Relaxed structures from a DFT study of Ta on Hf's site in HfO2 (Pca21)

They can include metastable forms and reference structures, such as a clean host or a free molecule. Learned potentials proposed many of the starting structures, and made any amorphous part.

A periodic cell (Hf47O96Ta, charge -1, net moment 2 μB), relaxed in DD-r2SCAN (21.2% exact exchange):
144
Lattice="-5.2256 -10.0338 5.043 -5.2256 5.0169 -10.086 5.2256 -5.0169 -10.086" pbc="T T T"
Hf -0.179 -1.154 -17.659
O -1.397 -4.824 -16.39
O -1.396 0.197 -16.378
O -0.698 -2.155 -15.826
Hf -2.453 -6.188 -15.129
Hf 0.169 -3.845 -15.125
Hf -2.441 -1.166 -15.12
O -3.83 -5.207 -13.869
O -1.216 -4.818 -13.863
O -3.829 -0.19 -13.863
O -1.216 0.194 -13.86
O -4.507 -7.871 -13.311
O -1.913 -7.178 -13.316
O -4.528 -2.858 -13.308
O 0.693 -2.861 -13.31
O -1.92 -2.154 -13.304
Hf -2.796 -8.872 -12.609
Hf -5.394 -6.195 -12.607
Hf -0.172 -6.188 -12.605
Hf 2.452 -3.853 -12.598
Hf -2.784 -3.849 -12.604
Hf -0.166 -1.17 -12.601
Hf -2.786 1.174 -12.593
O 3.814 -4.854 -11.365
O -4.014 -10.227 -11.332
O -1.397 -9.838 -11.345
O -4.011 -5.211 -11.346
O 1.208 -5.211 -11.347
O -1.401 -4.826 -11.345
O -4.011 -0.2 -11.344
O -1.394 0.19 -11.346
O -3.309 -7.879 -10.786
O -5.919 -7.17 -10.782
O -0.698 -7.173 -10.785
O -3.309 -2.865 -10.785
O 1.906 -2.868 -10.787
O -5.92 -2.16 -10.794
O -0.699 -2.158 -10.789
O -3.295 2.129 -10.761
Hf -2.442 -11.201 -10.081
Hf -5.058 -8.865 -10.076
Hf 0.17 -8.868 -10.074
Hf -2.446 -6.189 -10.082
Hf 2.792 -6.173 -10.079
Hf -5.063 -3.851 -10.081
Hf 0.166 -3.853 -10.084
Hf -2.445 -1.169 -10.083
Hf -5.058 1.167 -10.073
O -3.829 -10.226 -8.821
O -1.214 -9.849 -8.817
O -3.833 -5.212 -8.825
O 1.373 -5.22 -8.826
O -6.445 -4.83 -8.827
O -1.227 -4.821 -8.824
O 3.952 -4.814 -8.803
O -3.829 -0.204 -8.821
O -6.44 0.186 -8.823
O -1.219 0.192 -8.83
O -1.92 -12.197 -8.276
O -4.53 -7.875 -8.264
O 0.692 -7.874 -8.261
O -7.145 -7.172 -8.261
O -1.918 -7.172 -8.266
O 3.311 -7.182 -8.273
O -4.526 -2.864 -8.266
O 0.695 -2.863 -8.27
O -7.123 -2.168 -8.282
O -1.915 -2.157 -8.269
O -4.544 2.138 -8.251
Hf -2.779 -8.868 -7.558
Hf 2.443 -8.864 -7.559
Hf -5.398 -6.18 -7.559
Hf -0.17 -6.181 -7.56
Hf 2.443 -3.855 -7.567
Hf -2.781 -3.849 -7.562
Hf -5.395 -1.172 -7.558
Hf -0.167 -1.167 -7.568
Hf -2.788 1.172 -7.562
Hf -0.172 -11.229 -7.53
Hf -8.036 -3.841 -7.545
O -4.007 -10.227 -6.305
O 1.213 -10.204 -6.305
O -1.399 -9.818 -6.296
O -9.164 -5.279 -6.305
O -4.001 -5.211 -6.304
O 1.218 -5.206 -6.301
O -6.599 -4.806 -6.305
O -1.393 -4.818 -6.301
O -4.007 -0.193 -6.3
O -1.395 0.191 -6.312
O -0.721 -12.166 -5.757
O -8.523 -2.815 -5.811
O -0.692 -2.154 -5.751
O -3.31 -7.872 -5.746
O 1.916 -7.868 -5.742
O -5.923 -7.172 -5.749
O -0.694 -7.164 -5.742
O -3.306 -2.859 -5.748
O 1.919 -2.86 -5.733
O -5.909 -2.145 -5.738
O -3.308 2.155 -5.742
Ta 0.207 -13.914 -5.018
Hf -2.424 -11.221 -5.041
Hf -5.055 -8.866 -5.042
Hf 0.165 -8.861 -5.04
Hf -7.671 -6.177 -5.042
Hf -2.443 -6.181 -5.038
Hf -5.057 -3.845 -5.042
Hf 0.173 -3.839 -5.031
Hf -2.439 -1.166 -5.038
O -3.836 -10.225 -3.786
O -1.213 -9.84 -3.778
O -3.83 -5.205 -3.781
O -6.451 -4.823 -3.785
O -1.217 -4.823 -3.779
O -3.827 -0.195 -3.78
O -1.215 0.201 -3.791
O -9.071 -5.27 -3.741
O -1.926 -12.176 -3.203
O -4.528 -7.874 -3.233
O -7.139 -7.178 -3.219
O -1.914 -7.176 -3.232
O -4.529 -2.86 -3.223
O 0.695 -2.857 -3.212
O -1.911 -2.16 -3.234
Hf -2.78 -8.871 -2.528
Hf -5.399 -6.185 -2.519
Hf -0.173 -6.186 -2.516
Hf -2.782 -3.841 -2.51
Hf -0.167 -1.147 -2.499
O -4.004 -10.231 -1.268
O -1.396 -9.838 -1.26
O -4.015 -5.21 -1.259
O -1.403 -4.833 -1.257
O -3.307 -7.876 -0.731
O -5.928 -7.174 -0.718
O -3.313 -2.856 -0.704
O -0.699 -2.174 -0.707
Hf -2.445 -11.198 0.007
Hf -5.054 -8.862 -0.011
Hf -2.45 -6.194 0.011
O -3.844 -10.219 1.254
O -3.817 -5.195 1.261
O -4.51 -7.84 1.746

A periodic cell (Hf47O96Ta, charge +1), relaxed in r2SCAN:
144
Lattice="-5.2462 -10.0603 5.0588 -5.2462 5.0301 -10.1176 5.2462 -5.0301 -10.1176" pbc="T T T"
Hf -0.16 -1.174 -17.702
O -1.407 0.192 -16.459
O -1.405 -4.832 -16.438
O -0.695 -2.162 -15.891
Hf -2.448 -6.193 -15.168
Hf 0.17 -3.856 -15.174
Hf -2.453 -1.173 -15.18
O -3.842 -5.232 -13.904
O -1.221 -4.842 -13.914
O -3.841 -0.198 -13.912
O -1.217 0.192 -13.919
O -4.579 -7.918 -13.44
O -1.933 -7.193 -13.352
O -4.548 -2.867 -13.359
O 0.706 -2.863 -13.353
O -1.92 -2.167 -13.36
Hf -2.793 1.169 -12.654
Hf -2.78 -8.89 -12.649
Hf -5.417 -6.199 -12.643
Hf -0.167 -6.199 -12.643
Hf -2.794 -3.855 -12.642
Hf 2.452 -3.851 -12.647
Hf -0.172 -1.171 -12.645
O -4.023 -10.252 -11.391
O -1.408 -9.863 -11.379
O -4.031 -5.221 -11.38
O 1.233 -5.225 -11.382
O -1.401 -4.833 -11.381
O 3.877 -4.788 -11.351
O -4.028 -0.187 -11.38
O -1.409 0.199 -11.381
O -3.339 -7.879 -10.865
O -5.949 -7.201 -10.835
O -0.699 -7.191 -10.828
O -3.323 -2.862 -10.827
O 1.936 -2.862 -10.823
O -5.946 -2.159 -10.819
O -0.695 -2.163 -10.823
O -3.335 2.191 -10.849
Hf -2.45 -11.234 -10.112
Hf -5.074 -8.888 -10.117
Hf 0.171 -8.878 -10.117
Hf -2.454 -6.2 -10.118
Hf 2.797 -6.2 -10.121
Hf -5.074 -3.855 -10.114
Hf 0.173 -3.856 -10.113
Hf -2.452 -1.172 -10.114
Hf -5.076 1.174 -10.121
O -3.834 -10.252 -8.852
O -1.21 -4.838 -8.851
O 4.096 -4.796 -8.891
O -3.843 -0.188 -8.853
O -6.467 0.204 -8.85
O -1.209 -9.862 -8.849
O -3.839 -5.224 -8.85
O 1.432 -5.21 -8.849
O -6.466 -4.83 -8.848
O -1.218 0.197 -8.845
O -1.911 -12.22 -8.279
O -4.538 -7.897 -8.302
O 0.707 -7.892 -8.298
O -7.164 -7.199 -8.303
O -1.923 -7.204 -8.306
O 3.324 -7.166 -8.295
O -4.551 -2.864 -8.293
O 0.695 -2.86 -8.295
O -7.182 -2.156 -8.284
O -1.928 -2.162 -8.291
O -4.539 2.175 -8.306
Hf -0.154 -11.219 -7.609
Hf -2.788 -8.893 -7.578
Hf 2.459 -8.877 -7.587
Hf -5.416 -6.206 -7.589
Hf -0.172 -6.204 -7.586
Hf -8.032 -3.853 -7.589
Hf -2.796 -3.857 -7.583
Hf 2.445 -3.841 -7.572
Hf -5.418 -1.168 -7.588
Hf -0.178 -1.172 -7.575
Hf -2.793 1.168 -7.583
O -4.032 -10.258 -6.317
O 1.221 -10.277 -6.316
O -1.4 -9.928 -6.315
O -9.339 -5.164 -6.286
O -4.039 -5.225 -6.319
O 1.212 -5.228 -6.321
O -6.679 -4.851 -6.319
O -1.412 -4.844 -6.32
O -4.033 -0.195 -6.321
O -1.409 0.198 -6.312
O -3.317 -7.907 -5.763
O 1.926 -7.905 -5.767
O -5.94 -7.196 -5.762
O -0.707 -7.214 -5.779
O -3.329 -2.865 -5.761
O 1.918 -2.867 -5.765
O -5.971 -2.178 -5.775
O -0.706 -2.166 -5.761
O -3.321 2.166 -5.764
O -0.657 -12.318 -5.717
O -8.604 -2.904 -5.709
Ta 0.179 -13.919 -5.066
Hf -5.078 -8.891 -5.054
Hf 0.173 -8.893 -5.052
Hf -2.457 -6.206 -5.055
Hf -5.078 -3.859 -5.054
Hf 0.163 -3.864 -5.058
Hf -2.459 -1.171 -5.054
Hf -2.477 -11.232 -5.033
Hf -7.685 -6.218 -5.043
O -3.839 -10.256 -3.787
O -1.214 -9.871 -3.789
O -9.092 -5.196 -3.82
O -3.841 -5.228 -3.789
O -6.459 -4.837 -3.786
O -1.22 -4.836 -3.791
O -3.844 -0.191 -3.792
O -1.219 0.194 -3.78
O -1.933 -12.214 -3.221
O -4.549 -7.899 -3.231
O -7.172 -7.189 -3.233
O -1.923 -7.195 -3.234
O -4.55 -2.865 -3.238
O 0.696 -2.867 -3.243
O -1.929 -2.155 -3.223
Hf -2.793 -8.883 -2.518
Hf -5.408 -6.203 -2.521
Hf -0.168 -6.202 -2.526
Hf -2.794 -3.86 -2.528
Hf -0.177 -1.184 -2.532
O -1.402 -9.869 -1.263
O -4.026 -5.219 -1.258
O -1.404 -4.83 -1.262
O -4.031 -10.255 -1.249
O -3.321 -7.897 -0.698
O -5.94 -7.191 -0.696
O -3.319 -2.86 -0.704
O -0.702 -2.155 -0.711
Hf -2.452 -11.233 0.004
Hf -5.077 -8.888 0.012
Hf -2.452 -6.198 0.001
O -3.834 -10.262 1.294
O -3.844 -5.225 1.272
O -4.542 -7.896 1.833

A periodic cell (Hf47O96Ta, net moment 1 μB), relaxed in r2SCAN:
144
Lattice="-5.2462 -10.0603 5.0588 -5.2462 5.0301 -10.1176 5.2462 -5.0301 -10.1176" pbc="T T T"
Hf -0.175 -1.162 -17.715
O -1.408 -4.835 -16.436
O -1.406 0.194 -16.446
O -0.698 -2.161 -15.892
Hf -2.454 -6.203 -15.166
Hf 0.168 -3.855 -15.175
Hf -2.454 -1.172 -15.177
O -3.837 -5.22 -13.906
O -1.218 -4.838 -13.911
O -3.841 -0.195 -13.909
O -1.217 0.194 -13.915
O -4.545 -7.884 -13.398
O -4.549 -2.865 -13.352
O 0.697 -2.865 -13.354
O -1.925 -2.164 -13.357
O -1.923 -7.188 -13.343
Hf -2.792 -8.883 -12.65
Hf -5.415 -6.205 -12.644
Hf -0.166 -6.2 -12.644
Hf -2.794 -3.855 -12.642
Hf 2.457 -3.856 -12.646
Hf -0.17 -1.172 -12.646
Hf -2.795 1.172 -12.645
O -4.027 -10.256 -11.391
O -1.407 -9.858 -11.379
O -4.03 -5.223 -11.379
O 1.225 -5.226 -11.381
O -1.403 -4.833 -11.38
O 3.856 -4.816 -11.381
O -4.031 -0.197 -11.38
O -1.405 0.194 -11.383
O -3.329 -7.89 -10.842
O -5.944 -7.193 -10.821
O -0.697 -7.189 -10.819
O -3.323 -2.866 -10.821
O 1.919 -2.87 -10.821
O -5.946 -2.161 -10.817
O -0.701 -2.163 -10.824
O -3.316 2.152 -10.818
Hf -2.451 -11.232 -10.12
Hf -5.075 -8.89 -10.118
Hf 0.171 -8.885 -10.111
Hf -2.453 -6.201 -10.117
Hf 2.802 -6.191 -10.121
Hf -5.08 -3.858 -10.114
Hf 0.169 -3.859 -10.116
Hf -2.455 -1.17 -10.115
Hf -5.077 1.172 -10.116
O -3.838 -10.254 -8.857
O -3.842 -5.226 -8.85
O 1.405 -5.225 -8.851
O 4.029 -4.802 -8.872
O -1.22 0.198 -8.852
O -1.213 -9.87 -8.846
O -6.469 -4.835 -8.849
O -1.221 -4.835 -8.85
O -3.844 -0.194 -8.849
O -6.464 0.197 -8.847
O -1.924 -12.225 -8.297
O -4.544 -7.899 -8.297
O 0.699 -7.897 -8.287
O -7.171 -7.194 -8.292
O -1.925 -7.198 -8.298
O 3.321 -7.182 -8.297
O -4.55 -2.868 -8.29
O 0.694 -2.866 -8.294
O -7.176 -2.164 -8.282
O -1.928 -2.162 -8.293
O -4.549 2.173 -8.297
Hf -0.172 -11.241 -7.582
Hf -2.79 -8.894 -7.583
Hf 2.455 -8.885 -7.585
Hf -5.415 -6.201 -7.589
Hf -0.171 -6.202 -7.586
Hf -8.054 -3.863 -7.577
Hf -2.794 -3.858 -7.585
Hf 2.45 -3.854 -7.586
Hf -5.42 -1.173 -7.583
Hf -0.173 -1.17 -7.586
Hf -2.797 1.174 -7.586
O -4.027 -10.258 -6.325
O 1.22 -10.276 -6.314
O -1.4 -9.886 -6.315
O -9.251 -5.249 -6.306
O -4.025 -5.229 -6.32
O 1.217 -5.227 -6.32
O -6.642 -4.836 -6.323
O -1.405 -4.836 -6.319
O -4.032 -0.194 -6.32
O -1.408 0.196 -6.323
O -3.317 -7.902 -5.764
O 1.925 -7.902 -5.764
O -5.94 -7.196 -5.767
O -0.699 -7.199 -5.767
O -3.323 -2.866 -5.763
O 1.925 -2.869 -5.759
O -5.952 -2.166 -5.76
O -0.699 -2.163 -5.764
O -3.321 2.163 -5.763
O -0.708 -12.272 -5.741
O -8.569 -2.906 -5.731
Ta 0.199 -13.929 -5.056
Hf -5.074 -8.894 -5.059
Hf 0.171 -8.892 -5.054
Hf -7.689 -6.209 -5.061
Hf -2.452 -6.203 -5.055
Hf -5.075 -3.86 -5.058
Hf 0.169 -3.857 -5.054
Hf -2.453 -1.17 -5.056
Hf -2.448 -11.245 -5.046
O -3.843 -10.256 -3.794
O -1.214 -9.865 -3.787
O -9.101 -5.204 -3.815
O -3.841 -5.224 -3.79
O -6.467 -4.833 -3.792
O -1.218 -4.834 -3.789
O -3.84 -0.193 -3.792
O -1.217 0.197 -3.793
O -1.935 -12.21 -3.214
O -4.551 -7.896 -3.238
O -7.178 -7.186 -3.231
O -1.926 -7.194 -3.235
O -4.549 -2.866 -3.234
O 0.697 -2.864 -3.232
O -1.925 -2.158 -3.23
Hf -2.794 -8.89 -2.529
Hf -5.415 -6.2 -2.527
Hf -0.173 -6.202 -2.524
Hf -2.794 -3.855 -2.522
Hf -0.17 -1.166 -2.522
O -4.029 -10.257 -1.261
O -1.406 -9.862 -1.259
O -4.031 -5.223 -1.258
O -1.409 -4.837 -1.258
O -3.321 -7.896 -0.714
O -5.946 -7.192 -0.712
O -3.321 -2.862 -0.702
O -0.699 -2.164 -0.71
Hf -2.453 -11.231 0.003
Hf -5.076 -8.885 -0.002
Hf -2.458 -6.205 0.009
O -3.846 -10.254 1.273
O -3.84 -5.22 1.273
O -4.538 -7.878 1.796

A periodic cell (Hf47O96Ta, charge -1, net moment 2 μB), relaxed in r2SCAN:
144
Lattice="-5.2462 -10.0603 5.0588 -5.2462 5.0301 -10.1176 5.2462 -5.0301 -10.1176" pbc="T T T"
Hf -0.181 -1.155 -17.717
O -1.406 -4.833 -16.44
O -1.407 0.198 -16.428
O -0.699 -2.161 -15.876
Hf -2.462 -6.203 -15.179
Hf 0.17 -3.855 -15.175
Hf -2.451 -1.169 -15.169
O -3.841 -5.225 -13.909
O -1.217 -4.83 -13.906
O -3.84 -0.191 -13.904
O -1.216 0.196 -13.902
O -4.532 -7.895 -13.373
O -1.923 -7.198 -13.359
O 0.695 -2.868 -13.351
O -4.547 -2.864 -13.35
O -1.928 -2.161 -13.345
Hf -2.808 -8.894 -12.654
Hf -5.416 -6.214 -12.648
Hf -0.173 -6.204 -12.647
Hf -2.796 -3.859 -12.645
Hf 2.461 -3.864 -12.641
Hf -0.167 -1.173 -12.642
Hf -2.798 1.178 -12.634
O -4.034 -10.255 -11.366
O -1.408 -9.86 -11.379
O -4.032 -5.226 -11.38
O 1.212 -5.227 -11.382
O 3.834 -4.854 -11.392
O -1.41 -4.837 -11.379
O -4.032 -0.203 -11.377
O -1.404 0.191 -11.38
O -3.325 -7.895 -10.828
O -5.942 -7.191 -10.817
O -0.7 -7.192 -10.819
O -3.32 -2.871 -10.818
O 1.917 -2.876 -10.82
O -5.942 -2.166 -10.827
O -0.699 -2.165 -10.822
O -3.306 2.136 -10.795
Hf -2.451 -11.23 -10.115
Hf -5.077 -8.889 -10.11
Hf 0.171 -8.891 -10.107
Hf -2.456 -6.205 -10.116
Hf 2.805 -6.188 -10.114
Hf -5.083 -3.862 -10.115
Hf 0.168 -3.863 -10.118
Hf -2.455 -1.172 -10.117
Hf -5.077 1.171 -10.107
O -3.843 -5.228 -8.851
O 1.384 -5.235 -8.852
O -6.466 -4.842 -8.853
O -1.219 0.195 -8.855
O -3.838 -10.255 -8.847
O -1.214 -9.873 -8.841
O -1.227 -4.832 -8.85
O 3.976 -4.809 -8.833
O -3.84 -0.206 -8.847
O -6.461 0.189 -8.85
O -1.929 -12.23 -8.3
O -4.547 -7.895 -8.291
O 0.694 -7.893 -8.287
O -7.174 -7.192 -8.287
O -1.927 -7.194 -8.293
O 3.323 -7.197 -8.301
O -4.546 -2.871 -8.291
O 0.696 -2.869 -8.296
O -7.155 -2.174 -8.307
O -1.924 -2.164 -8.294
O -4.565 2.145 -8.276
Hf -0.173 -11.259 -7.555
Hf -2.79 -8.893 -7.582
Hf 2.453 -8.886 -7.586
Hf -5.419 -6.196 -7.585
Hf -0.171 -6.197 -7.586
Hf -2.793 -3.859 -7.588
Hf 2.45 -3.864 -7.591
Hf -8.07 -3.849 -7.57
Hf -5.417 -1.174 -7.585
Hf -0.168 -1.17 -7.594
Hf -2.801 1.176 -7.587
O -4.027 -10.256 -6.324
O 1.215 -10.234 -6.323
O -1.407 -9.849 -6.311
O -9.205 -5.298 -6.313
O -4.021 -5.227 -6.321
O 1.217 -5.222 -6.318
O -6.629 -4.818 -6.323
O -1.403 -4.829 -6.319
O -4.027 -0.196 -6.318
O -1.405 0.194 -6.329
O -0.713 -12.213 -5.767
O -3.321 -7.894 -5.763
O 1.925 -7.889 -5.76
O -5.944 -7.192 -5.767
O -0.696 -7.186 -5.761
O -3.318 -2.866 -5.765
O -8.56 -2.83 -5.82
O -5.934 -2.153 -5.758
O -0.694 -2.161 -5.768
O -3.319 2.161 -5.76
O 1.928 -2.867 -5.75
Hf -2.431 -11.255 -5.056
Hf -5.074 -8.891 -5.06
Hf 0.167 -8.886 -5.057
Hf -7.697 -6.193 -5.058
Hf -2.452 -6.198 -5.056
Hf -5.076 -3.855 -5.061
Hf -2.448 -1.169 -5.057
Ta 0.215 -13.954 -5.04
Hf 0.174 -3.849 -5.048
O -3.846 -10.255 -3.797
O -1.212 -9.865 -3.786
O -9.11 -5.287 -3.751
O -3.841 -5.221 -3.791
O -6.473 -4.834 -3.795
O -1.217 -4.834 -3.789
O -3.839 -0.198 -3.79
O -1.216 0.204 -3.8
O -1.936 -12.208 -3.21
O -4.548 -7.894 -3.242
O -7.17 -7.197 -3.227
O -1.923 -7.196 -3.242
O -4.549 -2.867 -3.234
O 0.696 -2.862 -3.222
O -1.92 -2.165 -3.243
Hf -2.791 -8.895 -2.539
Hf -5.421 -6.201 -2.529
Hf -0.174 -6.202 -2.525
Hf -2.793 -3.851 -2.519
Hf -0.169 -1.149 -2.509
O -4.025 -10.26 -1.268
O -1.406 -9.862 -1.262
O -4.036 -5.225 -1.26
O -1.414 -4.844 -1.26
O -3.318 -7.896 -0.734
O -5.95 -7.193 -0.72
O -3.325 -2.861 -0.705
O -0.7 -2.179 -0.71
Hf -2.454 -11.227 0.006
Hf -5.073 -8.885 -0.014
Hf -2.459 -6.21 0.01
O -3.855 -10.247 1.263
O -3.828 -5.21 1.267
O -4.529 -7.857 1.749
